Relaxed structures from a DFT study of these cases:
- MoO2Br2 adsorbed on a full inhibitor layer of acetylacetone (enol) (bound by Hacac + NH2* → C5H7O2* + NH3; 3.4 per nm²) on amorphous Si3N4 with 4.3 NH2 and 4.3 NH per nm²
- the reaction N-H* + MoO2Br2 → N-MoO2Br* + HBr at a full inhibitor layer of acetylacetone (enol) (bound by Hacac + NH2* → C5H7O2* + NH3; 3.4 per nm²) on amorphous Si3N4 with 4.3 NH2 and 4.3 NH per nm²
- the reaction [C5H7O2]* + MoO2Br2 → Br* + [C5H7O2]MoO2Br at a full inhibitor layer of acetylacetone (enol) (bound by Hacac + NH2* → C5H7O2* + NH3; 3.4 per nm²) on amorphous Si3N4 with 4.3 NH2 and 4.3 NH per nm²
- MoO2Br2 adsorbed on a full inhibitor layer of acetylacetone (enol) (bound by Hacac + NH2* → C5H7O2* + NH3; 3.4 per nm²), less one molecule per cell, on amorphous Si3N4 with 4.3 NH2 and 4.3 NH per nm²
- the reaction N-H* + MoO2Br2 → N-MoO2Br* + HBr at a full inhibitor layer of acetylacetone (enol) (bound by Hacac + NH2* → C5H7O2* + NH3; 3.4 per nm²), less one molecule per cell, on amorphous Si3N4 with 4.3 NH2 and 4.3 NH per nm²
- the reaction MoO2Br2 → MoO2Br2* (in which the surface's Si-N bond parts) at a full inhibitor layer of acetylacetone (enol) (bound by Hacac + NH2* → C5H7O2* + NH3; 3.4 per nm²), less one molecule per cell, on amorphous Si3N4 with 4.3 NH2 and 4.3 NH per nm²
- the reaction [C5H7O2]* + MoO2Br2 → Br* + [C5H7O2]MoO2Br at a full inhibitor layer of acetylacetone (enol) (bound by Hacac + NH2* → C5H7O2* + NH3; 3.4 per nm²), less one molecule per cell, on amorphous Si3N4 with 4.3 NH2 and 4.3 NH per nm²

They can include metastable forms and reference structures, such as a clean host or a free molecule. Learned potentials proposed many of the starting structures, and made any amorphous part.

A slab (C15H43N43O6Si31), relaxed in r2SCAN+rVV10 with the first 39 atoms held:
138
Lattice="10.7284 0 0 0.5929 10.8538 0 0 0 27.5" pbc="T T F"
H 2.188 4.547 6
H 5.754 2.33 6.18
H 10.494 4.261 6.169
H 3.997 7.335 6.398
H 6.981 8.052 6.417
H 3.483 2.948 6.589
H 6.258 10.457 6.727
H 5.228 4.859 6.786
Si 1.007 4.577 6.898
H 1.956 8.568 7.009
H 10.335 1.802 7.178
N 3.734 6.919 7.282
Si 5.192 1.868 7.478
N 3.711 2.662 7.536
N 8.811 6.255 7.483
H 2.967 10.382 7.474
N 5.474 0.144 7.553
H 8.732 0.884 7.605
H 11.187 8.916 7.608
N 0.959 6.191 7.706
Si 7.428 7.49 7.714
N 8.138 0.096 7.828
Si 4.791 5.75 7.882
Si 2.231 7.385 7.867
N 10.335 8.554 8.019
N 1.193 3.546 8.275
Si 10.277 6.88 8.401
N 3.258 10.443 8.433
Si 10.619 2.415 8.501
N 6.178 6.616 8.522
Si 6.697 0.455 8.707
N 6.376 2.136 8.839
Si 2.889 3.427 8.774
Si 9.291 9.658 8.783
Si 8.696 4.95 8.914
N 7.897 8.588 8.904
N 9.094 3.269 8.985
N 3.942 4.813 9.137
N 2.371 7.853 9.543
Si 2.257 0.797 9.61
N 0.536 1.132 9.556
Si 3.485 9.263 9.632
Si 7.501 3.026 9.84
N 9.793 5.966 9.79
N 7.275 4.738 9.894
N 3.065 2.266 10.001
N 4.986 8.641 10.011
Si 6.645 8.918 10.039
Si 6.426 6.198 10.215
N 7.106 10.53 10.346
N 9.652 10.51 10.321
Si 3.932 5.097 10.825
N 3.422 10.567 10.799
Si 10.535 0.257 10.901
Si 1.961 7.077 11.11
N 7.053 7.585 11.088
N 5.014 6.294 11.238
N 2.312 5.347 11.315
N 7.802 2.45 11.454
Si 10.022 5.76 11.456
Si 8.427 10.341 11.516
Si 3.666 2.449 11.617
N 4.651 3.787 11.579
Si 4.701 7.954 11.621
N 0.972 9.683 11.638
N 11.102 7.062 11.743
N 10.517 4.123 11.811
N 3.037 7.993 12.141
N 4.747 1.268 12.235
Si 4.391 10.698 12.241
N 10.508 1.363 12.263
Si 9.445 2.77 12.296
H 5.154 3.993 12.44
Si 1.431 4.24 12.351
Si 10.645 8.572 12.442
N 8.957 8.864 12.387
Si 6.465 1.775 12.544
N 8.718 6.034 12.54
Si 7.914 7.516 12.531
N 2.228 2.711 12.593
N 5.29 9.277 12.598
N 7.4 0.393 12.906
Si 2.153 9.349 12.876
Si 1.289 1.374 13.207
H 8.565 5.332 13.256
N 2.96 10.83 13.303
H 5.22 9.031 13.593
H 7.821 10.663 13.714
N 6.214 2.907 13.803
H 3.707 6.078 13.756
N 9.053 3.183 13.912
O 1.242 4.882 13.896
O 6.957 7.566 13.914
N 0.872 8.781 13.891
H 3.847 4.346 14.094
H 7.026 3.392 14.168
H 9.736 3.732 14.438
H 8.771 2.406 14.497
H 5.518 2.703 14.505
C 3.533 5.307 14.51
H 0.994 8.098 14.628
O 0.81 1.62 14.78
H 9.476 0.101 14.918
C 2.09 5.237 14.859
O 4.323 8.269 14.997
H 9.302 8.467 14.985
H 3.48 1.622 15.115
H 9.149 6.722 15.209
C 7.302 7.779 15.192
H 4.143 5.533 15.382
C 8.748 7.69 15.52
C 1.528 1.218 15.858
C 9.324 0.209 15.995
C 2.873 1.846 15.998
O 10.113 4.817 16.024
H 2.758 2.933 16.06
C 1.649 5.523 16.113
C 4.946 8.207 16.059
H 9.245 1.277 16.21
C 6.382 8.05 16.163
H 9.007 10.547 16.298
C 0.302 5.371 16.63
H 8.934 7.829 16.581
C 1.048 0.322 16.745
C 11.088 10.475 16.74
H 2.397 5.886 16.807
H 3.387 1.487 16.887
H 6.794 8.135 17.161
H 3.137 8.458 17.186
C 4.199 8.3 17.368
O 10.958 9.445 17.396
H 1.712 0.027 17.548
C 10.802 5.94 18.009
H 10.976 7.021 17.996
H 4.348 7.387 17.951
H 4.596 9.119 17.974
H 9.785 5.731 18.333
H 0.784 5.511 18.721

A slab (Br2C15H43MoN43O8Si31), relaxed in r2SCAN+rVV10 with the first 39 atoms held:
143
Lattice="10.7284 0 0 0.5929 10.8538 0 0 0 27.5" pbc="T T F"
H 2.188 4.547 6
H 5.754 2.33 6.18
H 10.494 4.261 6.169
H 3.997 7.335 6.398
H 6.981 8.052 6.417
H 3.483 2.948 6.589
H 6.258 10.457 6.727
H 5.228 4.859 6.786
Si 1.007 4.577 6.898
H 1.956 8.568 7.009
H 10.335 1.802 7.178
N 3.734 6.919 7.282
Si 5.192 1.868 7.478
N 3.711 2.662 7.536
N 8.811 6.255 7.483
H 2.967 10.382 7.474
N 5.474 0.144 7.553
H 8.732 0.884 7.605
H 11.187 8.916 7.608
N 0.959 6.191 7.706
Si 7.428 7.49 7.714
N 8.138 0.096 7.828
Si 4.791 5.75 7.882
Si 2.231 7.385 7.867
N 10.335 8.554 8.019
N 1.193 3.546 8.275
Si 10.277 6.88 8.401
N 3.258 10.443 8.433
Si 10.619 2.415 8.501
N 6.178 6.616 8.522
Si 6.697 0.455 8.707
N 6.376 2.136 8.839
Si 2.889 3.427 8.774
Si 9.291 9.658 8.783
Si 8.696 4.95 8.914
N 7.897 8.588 8.904
N 9.094 3.269 8.985
N 3.942 4.813 9.137
N 2.371 7.853 9.543
Si 2.263 0.8 9.611
N 0.542 1.145 9.568
Si 3.481 9.264 9.633
Si 7.502 3.031 9.836
N 9.798 5.952 9.799
N 7.272 4.741 9.89
N 3.076 2.27 10
N 4.981 8.64 10.006
Si 6.638 8.921 10.033
Si 6.421 6.199 10.214
N 7.107 10.532 10.34
N 9.654 10.528 10.314
Si 3.921 5.097 10.821
N 3.427 10.569 10.795
Si 10.538 0.261 10.907
Si 1.95 7.072 11.105
N 7.042 7.589 11.082
N 5.005 6.293 11.235
N 2.29 5.333 11.291
N 7.789 2.475 11.463
Si 10 5.755 11.478
Si 8.43 10.347 11.506
Si 3.663 2.451 11.618
N 4.652 3.795 11.601
Si 4.695 7.955 11.617
N 0.975 9.678 11.623
N 11.091 7.055 11.748
N 10.467 4.117 11.903
N 3.031 7.985 12.135
N 4.752 1.267 12.201
Si 4.393 10.698 12.238
N 10.5 1.352 12.29
Si 9.404 2.731 12.35
Si 1.423 4.235 12.354
Si 10.644 8.574 12.436
N 8.959 8.874 12.364
Si 6.454 1.763 12.516
H 5.078 4.063 12.479
N 8.685 6.053 12.546
Si 7.9 7.546 12.524
N 2.217 2.705 12.577
N 5.284 9.276 12.593
N 7.407 0.408 12.886
Si 2.155 9.347 12.868
Si 1.299 1.366 13.221
H 8.535 5.416 13.318
N 2.963 10.825 13.29
H 3.754 6.084 13.637
H 5.222 9.048 13.593
O 6.224 2.836 13.743
H 7.83 10.715 13.721
O 1.313 4.92 13.872
O 6.949 7.633 13.904
N 0.87 8.788 13.878
N 9 2.896 14.074
H 3.911 4.386 14.154
H 9.213 1.994 14.5
H 9.646 3.551 14.524
C 3.593 5.386 14.461
H 0.981 8.14 14.648
O 0.873 1.607 14.807
C 2.155 5.336 14.807
H 3.551 1.992 14.973
H 9.29 7.133 15.006
O 4.318 8.306 15.027
H 9.161 8.882 15
H 10.261 10.67 15.14
C 7.302 7.901 15.168
H 4.191 5.699 15.309
Mo 6.749 3.212 15.519
N 7.506 4.956 15.46
C 8.756 7.975 15.45
H 8.524 5.12 15.592
O 10.163 5.152 15.687
C 1.734 1.265 15.82
C 2.969 2.078 15.895
H 6.969 5.695 15.909
Br 6.403 0.683 15.951
H 2.705 3.131 16.022
C 1.691 5.675 16.043
C 4.944 8.204 16.084
O 5.329 3.711 16.228
C 6.389 8.082 16.163
C 10.319 10.825 16.221
H 9.654 1.037 16.42
C 0.32 5.562 16.456
H 8.967 8.008 16.516
C 1.477 0.258 16.674
H 3.599 1.768 16.724
C 0.883 10.271 16.731
H 9.492 10.316 16.706
H 2.414 6.028 16.765
H 6.816 8.212 17.15
H 3.156 8.364 17.271
O 0.929 9.159 17.256
H 2.256 0.016 17.386
C 4.226 8.217 17.406
Br 8.24 2.96 17.566
C 10.717 5.986 17.855
H 10.876 7.067 17.94
H 4.421 7.283 17.944
H 4.63 9.016 18.035
H 9.689 5.726 18.095
H 0.665 5.509 18.568

A slab (Br2C15H43MoN43O8Si31), relaxed in r2SCAN+rVV10 with the first 39 atoms held:
143
Lattice="10.7284 0 0 0.5929 10.8538 0 0 0 27.5" pbc="T T F"
H 2.188 4.547 6
H 5.754 2.33 6.18
H 10.494 4.261 6.169
H 3.997 7.335 6.398
H 6.981 8.052 6.417
H 3.483 2.948 6.589
H 6.258 10.457 6.727
H 5.228 4.859 6.786
Si 1.007 4.577 6.898
H 1.956 8.568 7.009
H 10.335 1.802 7.178
N 3.734 6.919 7.282
Si 5.192 1.868 7.478
N 3.711 2.662 7.536
N 8.811 6.255 7.483
H 2.967 10.382 7.474
N 5.474 0.144 7.553
H 8.732 0.884 7.605
H 11.187 8.916 7.608
N 0.959 6.191 7.706
Si 7.428 7.49 7.714
N 8.138 0.096 7.828
Si 4.791 5.75 7.882
Si 2.231 7.385 7.867
N 10.335 8.554 8.019
N 1.193 3.546 8.275
Si 10.277 6.88 8.401
N 3.258 10.443 8.433
Si 10.619 2.415 8.501
N 6.178 6.616 8.522
Si 6.697 0.455 8.707
N 6.376 2.136 8.839
Si 2.889 3.427 8.774
Si 9.291 9.658 8.783
Si 8.696 4.95 8.914
N 7.897 8.588 8.904
N 9.094 3.269 8.985
N 3.942 4.813 9.137
N 2.371 7.853 9.543
Si 2.264 0.8 9.612
N 0.542 1.144 9.566
Si 3.482 9.264 9.633
Si 7.502 3.031 9.836
N 9.799 5.952 9.798
N 7.272 4.741 9.89
N 3.076 2.271 10
N 4.982 8.64 10.005
Si 6.639 8.921 10.033
Si 6.421 6.199 10.214
N 7.107 10.532 10.34
N 9.653 10.529 10.314
Si 3.921 5.097 10.821
N 3.428 10.569 10.795
Si 10.538 0.26 10.904
Si 1.95 7.072 11.105
N 7.042 7.589 11.081
N 5.005 6.293 11.234
N 2.29 5.334 11.292
N 7.789 2.473 11.463
Si 10.001 5.753 11.477
Si 8.43 10.349 11.507
Si 3.663 2.452 11.619
N 4.651 3.796 11.601
Si 4.696 7.956 11.617
N 0.977 9.677 11.619
N 11.092 7.054 11.748
N 10.469 4.116 11.904
N 3.032 7.986 12.134
N 4.753 1.267 12.199
Si 4.394 10.699 12.239
N 10.5 1.351 12.286
Si 9.404 2.73 12.35
Si 1.424 4.236 12.357
Si 10.646 8.575 12.433
N 8.961 8.875 12.363
Si 6.453 1.764 12.518
H 5.079 4.062 12.479
N 8.685 6.05 12.542
Si 7.904 7.546 12.521
N 2.217 2.706 12.58
N 5.286 9.276 12.591
N 7.406 0.408 12.889
Si 2.155 9.349 12.866
Si 1.297 1.366 13.22
H 8.528 5.412 13.312
N 2.964 10.826 13.291
H 3.739 6.116 13.629
H 5.235 9.049 13.593
O 6.221 2.842 13.74
H 7.826 10.712 13.722
O 1.313 4.921 13.875
O 6.961 7.638 13.906
N 0.871 8.79 13.875
N 8.998 2.892 14.07
H 3.916 4.421 14.147
H 9.206 1.988 14.495
H 9.645 3.542 14.526
C 3.59 5.418 14.454
H 0.98 8.148 14.65
O 0.857 1.606 14.802
C 2.154 5.352 14.806
H 3.525 2.012 15.002
H 9.3 7.053 14.961
O 4.365 8.331 15.048
H 9.224 8.806 15.006
H 10.24 10.655 15.115
C 7.338 7.878 15.168
H 4.188 5.738 15.299
C 8.797 7.898 15.434
Mo 6.729 3.213 15.522
N 7.514 4.946 15.474
H 8.534 5.089 15.615
O 10.178 5.09 15.718
C 1.704 1.274 15.829
C 2.931 2.096 15.917
H 6.987 5.691 15.926
Br 6.337 0.691 15.95
H 2.659 3.147 16.037
C 1.692 5.69 16.042
C 4.997 8.236 16.101
O 5.309 3.73 16.215
C 6.439 8.08 16.173
C 10.287 10.81 16.197
H 9.611 1.022 16.397
C 0.328 5.543 16.47
H 9.022 7.898 16.498
C 1.439 0.268 16.681
C 0.853 10.267 16.718
H 9.46 10.295 16.675
H 3.555 1.793 16.754
H 2.412 6.065 16.756
H 6.877 8.196 17.157
O 0.907 9.152 17.234
H 3.218 8.438 17.293
H 2.207 0.034 17.407
C 4.288 8.288 17.427
Br 8.204 2.932 17.577
C 10.725 5.974 17.866
H 10.885 7.054 17.95
H 4.477 7.364 17.985
H 4.703 9.098 18.034
H 9.697 5.713 18.109
H 0.673 5.498 18.58

A slab (Br2C15H43MoN43O8Si31), relaxed in r2SCAN+rVV10 with the first 39 atoms held:
143
Lattice="10.7284 0 0 0.5929 10.8538 0 0 0 27.5" pbc="T T F"
H 2.188 4.547 6
H 5.754 2.33 6.18
H 10.494 4.261 6.169
H 3.997 7.335 6.398
H 6.981 8.052 6.417
H 3.483 2.948 6.589
H 6.258 10.457 6.727
H 5.228 4.859 6.786
Si 1.007 4.577 6.898
H 1.956 8.568 7.009
H 10.335 1.802 7.178
N 3.734 6.919 7.282
Si 5.192 1.868 7.478
N 3.711 2.662 7.536
N 8.811 6.255 7.483
H 2.967 10.382 7.474
N 5.474 0.144 7.553
H 8.732 0.884 7.605
H 11.187 8.916 7.608
N 0.959 6.191 7.706
Si 7.428 7.49 7.714
N 8.138 0.096 7.828
Si 4.791 5.75 7.882
Si 2.231 7.385 7.867
N 10.335 8.554 8.019
N 1.193 3.546 8.275
Si 10.277 6.88 8.401
N 3.258 10.443 8.433
Si 10.619 2.415 8.501
N 6.178 6.616 8.522
Si 6.697 0.455 8.707
N 6.376 2.136 8.839
Si 2.889 3.427 8.774
Si 9.291 9.658 8.783
Si 8.696 4.95 8.914
N 7.897 8.588 8.904
N 9.094 3.269 8.985
N 3.942 4.813 9.137
N 2.371 7.853 9.543
Si 2.249 0.794 9.616
N 0.527 1.132 9.57
Si 3.486 9.262 9.634
Si 7.503 3.023 9.839
N 9.806 5.96 9.777
N 7.273 4.736 9.89
N 3.064 2.262 9.999
N 4.982 8.643 10.03
Si 6.642 8.919 10.037
Si 6.42 6.192 10.206
N 7.106 10.529 10.347
N 9.646 10.495 10.336
Si 3.936 5.097 10.826
N 3.412 10.562 10.807
Si 10.525 0.254 10.921
Si 1.969 7.085 11.114
N 7.057 7.575 11.068
N 5.011 6.295 11.232
N 2.323 5.356 11.329
N 7.812 2.44 11.447
Si 10.06 5.742 11.429
Si 8.417 10.32 11.534
Si 3.68 2.449 11.609
N 4.661 3.787 11.57
Si 4.71 7.947 11.641
N 11.111 7.06 11.742
N 0.951 9.674 11.653
N 10.546 4.099 11.76
N 4.749 1.263 12.231
N 3.042 8.002 12.156
Si 4.382 10.706 12.247
N 10.518 1.363 12.296
Si 9.45 2.772 12.272
Si 1.436 4.237 12.338
H 5.182 3.97 12.427
N 8.935 8.827 12.402
Si 6.48 1.754 12.548
N 8.756 5.989 12.493
Si 7.934 7.45 12.494
Si 10.628 8.555 12.468
N 2.245 2.722 12.589
N 5.293 9.289 12.601
N 7.397 0.37 12.915
Si 2.132 9.355 12.875
Si 1.306 1.395 13.228
H 8.57 5.273 13.187
N 2.947 10.826 13.313
H 5.573 9.198 13.572
N 6.205 2.907 13.774
H 7.878 10.686 13.774
N 9.049 3.291 13.855
H 3.843 4.63 13.942
O 1.167 4.879 13.892
N 0.869 8.766 13.903
H 3.466 6.342 13.954
H 6.958 3.488 14.116
H 9.78 3.807 14.332
Br 6.644 7.077 14.326
H 8.668 2.606 14.492
H 5.536 2.69 14.498
C 3.419 5.428 14.557
H 0.94 8.074 14.636
O 0.911 1.741 14.81
C 1.997 5.154 14.896
H 3.344 2.734 14.991
H 3.64 1.012 15.18
H 4.032 5.554 15.447
O 7.133 10.017 15.563
C 3.194 1.886 15.661
H 9.422 1.042 15.835
C 1.731 1.681 15.889
C 1.582 5.178 16.195
O 9.94 5.342 16.178
O 9.154 7.872 16.239
H 9.69 2.73 16.261
H 3.704 2.078 16.603
C 9.489 1.742 16.671
Br 6.996 4.322 16.775
C 11.001 5.065 16.782
C 7.376 10.176 16.756
H 2.384 5.255 16.92
H 0.891 8.818 16.872
C 1.254 1.47 17.136
Mo 8.079 6.533 17.134
C 9.514 8.889 17.07
H 8.554 1.769 17.223
H 5.367 10.758 17.203
O 6.638 7.369 17.419
C 8.683 9.91 17.358
C 10.606 1.358 17.597
C 10.87 8.734 17.666
C 6.338 10.735 17.692
H 1.99 1.398 17.928
H 6.033 0.897 17.986
H 10.976 7.746 18.119
C 0.261 4.639 18.223
H 9.004 10.577 18.152
H 1.074 3.942 18.421
H 11.066 9.5 18.413
H 10.035 4.191 18.489
H 6.286 10.141 18.605
O 8.771 6.411 18.661
O 10.375 1.023 18.754
H 0.402 5.511 18.867

A slab (BrC10H36N43O4Si31), relaxed in r2SCAN+rVV10 with the first 39 atoms held:
125
Lattice="10.7284 0 0 0.5929 10.8538 0 0 0 27.5" pbc="T T F"
H 2.188 4.547 6
H 5.754 2.33 6.18
H 10.494 4.261 6.169
H 3.997 7.335 6.398
H 6.981 8.052 6.417
H 3.483 2.948 6.589
H 6.258 10.457 6.727
H 5.228 4.859 6.786
Si 1.007 4.577 6.898
H 1.956 8.568 7.009
H 10.335 1.802 7.178
N 3.734 6.919 7.282
Si 5.192 1.868 7.478
N 3.711 2.662 7.536
N 8.811 6.255 7.483
H 2.967 10.382 7.474
N 5.474 0.144 7.553
H 8.732 0.884 7.605
H 11.187 8.916 7.608
N 0.959 6.191 7.706
Si 7.428 7.49 7.714
N 8.138 0.096 7.828
Si 4.791 5.75 7.882
Si 2.231 7.385 7.867
N 10.335 8.554 8.019
N 1.193 3.546 8.275
Si 10.277 6.88 8.401
N 3.258 10.443 8.433
Si 10.619 2.415 8.501
N 6.178 6.616 8.522
Si 6.697 0.455 8.707
N 6.376 2.136 8.839
Si 2.889 3.427 8.774
Si 9.291 9.658 8.783
Si 8.696 4.95 8.914
N 7.897 8.588 8.904
N 9.094 3.269 8.985
N 3.942 4.813 9.137
N 2.371 7.853 9.543
Si 2.261 0.799 9.612
N 0.54 1.132 9.55
Si 3.488 9.262 9.631
Si 7.501 3.024 9.841
N 9.79 5.969 9.787
N 7.272 4.736 9.888
N 3.067 2.27 10.008
N 4.987 8.64 10.024
Si 6.647 8.917 10.042
Si 6.425 6.192 10.214
N 7.103 10.531 10.345
N 9.647 10.518 10.314
Si 3.93 5.096 10.827
N 3.426 10.565 10.801
Si 10.532 0.257 10.889
Si 1.961 7.076 11.108
N 7.061 7.577 11.086
N 5.011 6.294 11.237
N 2.31 5.349 11.311
Si 10.029 5.751 11.445
N 7.8 2.447 11.451
Si 8.425 10.351 11.513
Si 3.664 2.456 11.629
N 4.642 3.797 11.602
Si 4.698 7.946 11.627
N 0.969 9.676 11.612
N 11.103 7.06 11.74
N 10.517 4.113 11.792
N 3.037 7.994 12.149
N 4.745 1.274 12.247
Si 4.383 10.712 12.245
N 10.505 1.355 12.251
Si 9.442 2.766 12.295
Si 1.426 4.241 12.344
Si 10.638 8.572 12.433
N 8.956 8.871 12.368
H 5.143 4.003 12.466
N 8.712 6.004 12.517
Si 7.945 7.502 12.515
Si 6.47 1.784 12.557
N 2.221 2.715 12.601
N 5.281 9.283 12.594
N 7.393 0.391 12.905
Si 2.138 9.362 12.852
Si 1.275 1.379 13.205
N 2.95 10.832 13.304
H 8.852 5.573 13.427
H 5.482 9.134 13.576
H 7.874 10.675 13.733
N 6.224 2.919 13.81
N 9.074 3.097 13.929
O 1.205 4.915 13.854
H 3.631 6.177 13.854
N 0.866 8.795 13.874
H 7.069 3.352 14.176
H 9.607 3.827 14.396
H 3.784 4.502 14.371
H 9.008 2.289 14.533
H 5.542 2.707 14.523
Br 6.924 7.441 14.544
H 0.951 8.129 14.632
C 3.397 5.482 14.666
O 0.773 1.622 14.766
H 9.588 0.052 14.86
C 1.921 5.42 14.852
H 3.424 1.791 15.166
O 9.753 5.491 15.399
H 3.904 5.814 15.569
C 1.485 1.28 15.869
C 9.944 10.842 15.922
C 2.78 1.999 16.027
C 1.3 5.853 15.983
H 2.599 3.077 16.05
H 9.141 10.123 16.08
C 10.594 5.823 16.237
H 9.035 0.981 16.259
C 11.149 10.403 16.713
C 1.041 0.366 16.752
H 1.933 6.238 16.773
H 3.293 1.701 16.939
O 11.108 9.378 17.383
H 1.698 0.129 17.581
C 10.163 6.253 17.61
H 9.106 6.035 17.748
H 10.333 7.329 17.713
H 10.758 5.76 18.381
